Relaxed surfaces of Ta5Nb2Te (P21/c)

Miller indices refer to the conventional cell with roughly a = 21.6 Å, b = 4.6 Å, c = 6.8 Å, beta = 90.7°. A slab's termination, or an adsorbate's site, needn't be the most stable one. Unless it was free, the lattice is the bulk crystal's, which may come from another functional.

A (100) slab (8 Nb, 20 Ta and 4 Te atoms), relaxed in r2SCAN:
32
Lattice="4.5847 0 0 0 6.7659 0 0 0 33.1655" pbc="T T F"
Te 1.576 2.248 7.448
Te 0.716 5.631 7.448
Nb 1.145 0.557 9.62
Nb 3.523 2.248 9.598
Nb 1.147 3.94 9.62
Nb 3.354 5.631 9.598
Ta 3.439 0.557 11.934
Ta 1.149 2.248 11.927
Ta 3.438 3.94 11.934
Ta 1.143 5.631 11.927
Ta 3.439 2.248 14.236
Ta 3.438 5.631 14.236
Ta 1.148 0.557 14.251
Ta 1.145 3.94 14.251
Ta 3.438 0.557 16.572
Ta 1.145 2.249 16.593
Ta 3.439 3.94 16.572
Ta 1.147 5.632 16.593
Ta 1.147 0.558 18.929
Ta 3.44 2.249 18.915
Ta 1.145 3.94 18.929
Ta 3.437 5.632 18.915
Ta 3.441 0.558 21.238
Ta 1.147 2.249 21.232
Ta 3.436 3.941 21.238
Ta 1.145 5.632 21.232
Nb 3.438 2.249 23.546
Nb 3.439 5.632 23.546
Nb 1.23 0.558 23.567
Nb 1.062 3.941 23.567
Te 3.868 0.558 25.717
Te 3.009 3.941 25.717

A (100) slab (16 Nb, 40 Ta and 8 Te atoms), relaxed in r2SCAN with the first 36 atoms held:
64
Lattice="4.5847 6.7659 0 -4.5847 6.7659 0 0 0 33.1655" pbc="T T F"
Te 0.716 5.631 6.198
Te -3.009 9.014 6.198
Te 1.576 9.014 6.198
Te 0.716 12.397 6.198
Nb -1.062 2.248 8.348
Nb -1.23 5.631 8.348
Nb 3.354 5.631 8.348
Nb -1.062 9.014 8.348
Nb 1.147 3.94 8.37
Nb -3.439 7.323 8.37
Nb 1.145 7.323 8.37
Nb 1.147 10.705 8.37
Ta 1.149 2.248 10.677
Ta -1.147 3.94 10.684
Ta -3.441 5.631 10.677
Ta 1.143 5.631 10.677
Ta -1.145 7.323 10.684
Ta 3.439 7.323 10.684
Ta 1.149 9.014 10.677
Ta -1.147 10.706 10.684
Ta -1.145 2.248 12.986
Ta 1.145 3.94 13.001
Ta -1.147 5.631 12.986
Ta 3.438 5.631 12.986
Ta -3.437 7.323 13.001
Ta 1.148 7.323 13.001
Ta -1.145 9.014 12.986
Ta 1.145 10.706 13.001
Ta 1.145 2.249 15.343
Ta -1.145 3.94 15.322
Ta -3.438 5.632 15.343
Ta 1.147 5.632 15.343
Ta -1.147 7.322 15.322
Ta 3.438 7.322 15.322
Ta 1.145 9.015 15.343
Ta -1.145 10.705 15.322
Ta -1.145 2.249 17.667
Ta 1.146 3.941 17.682
Ta -1.147 5.633 17.667
Ta 3.437 5.631 17.666
Ta -3.439 7.323 17.682
Ta 1.146 7.323 17.682
Ta -1.145 9.015 17.666
Ta 1.147 10.706 17.682
Ta 1.147 2.25 19.983
Ta -1.149 3.941 19.987
Ta -3.44 5.632 19.983
Ta 1.144 5.632 19.983
Ta -1.143 7.324 19.986
Ta 3.441 7.322 19.987
Ta 1.148 9.013 19.983
Ta -1.15 10.706 19.986
Nb -1.148 2.248 22.294
Nb 1.053 3.942 22.315
Nb -1.147 5.633 22.293
Nb 3.44 5.63 22.293
Nb -3.35 7.325 22.313
Nb 1.236 7.323 22.314
Nb -1.147 9.015 22.293
Nb 1.058 10.706 22.312
Te -1.574 3.94 24.464
Te -0.713 7.323 24.465
Te 3.868 7.321 24.464
Te -1.583 10.705 24.464

A (100) slab with Cl added as an adsorbate (1 Cl, 16 Nb, 40 Ta and 8 Te atoms), relaxed in r2SCAN with the first 36 atoms held:
65
Lattice="4.5847 6.7659 0 -4.5847 6.7659 0 0 0 33.1655" pbc="T T F"
Te 0.716 5.631 6.198
Te -3.009 9.014 6.198
Te 1.576 9.014 6.198
Te 0.716 12.397 6.198
Nb -1.062 2.248 8.348
Nb -1.23 5.631 8.348
Nb 3.354 5.631 8.348
Nb -1.062 9.014 8.348
Nb 1.147 3.94 8.37
Nb -3.439 7.323 8.37
Nb 1.145 7.323 8.37
Nb 1.147 10.705 8.37
Ta 1.149 2.248 10.677
Ta -1.147 3.94 10.684
Ta -3.441 5.631 10.677
Ta 1.143 5.631 10.677
Ta -1.145 7.323 10.684
Ta 3.439 7.323 10.684
Ta 1.149 9.014 10.677
Ta -1.147 10.706 10.684
Ta -1.145 2.248 12.986
Ta 1.145 3.94 13.001
Ta -1.147 5.631 12.986
Ta 3.438 5.631 12.986
Ta -3.437 7.323 13.001
Ta 1.148 7.323 13.001
Ta -1.145 9.014 12.986
Ta 1.145 10.706 13.001
Ta 1.145 2.249 15.343
Ta -1.145 3.94 15.322
Ta -3.438 5.632 15.343
Ta 1.147 5.632 15.343
Ta -1.147 7.322 15.322
Ta 3.438 7.322 15.322
Ta 1.145 9.015 15.343
Ta -1.145 10.705 15.322
Ta -1.145 2.249 17.678
Ta 1.146 3.936 17.673
Ta -1.143 5.632 17.664
Ta 3.43 5.632 17.666
Ta -3.439 7.314 17.679
Ta 1.146 7.328 17.673
Ta -1.145 9.015 17.678
Ta 1.146 10.715 17.679
Ta 1.147 2.266 19.948
Ta 1.146 5.632 19.941
Ta 1.147 8.998 19.949
Ta -1.153 3.954 20.002
Ta -3.44 5.632 20.044
Ta -1.152 7.31 20.002
Ta 3.446 7.31 20.002
Ta -1.14 10.719 20.002
Nb -1.147 2.25 22.301
Nb 1.147 3.994 22.313
Nb 1.148 7.27 22.313
Nb -3.438 7.449 22.28
Nb -1.147 9.014 22.301
Nb 1.146 10.58 22.28
Nb -1.155 5.632 22.365
Nb 3.449 5.632 22.365
Cl -3.434 5.631 24.001
Te -0.608 3.848 24.507
Te -0.608 7.415 24.506
Te 2.905 7.413 24.506
Te -1.679 10.616 24.506
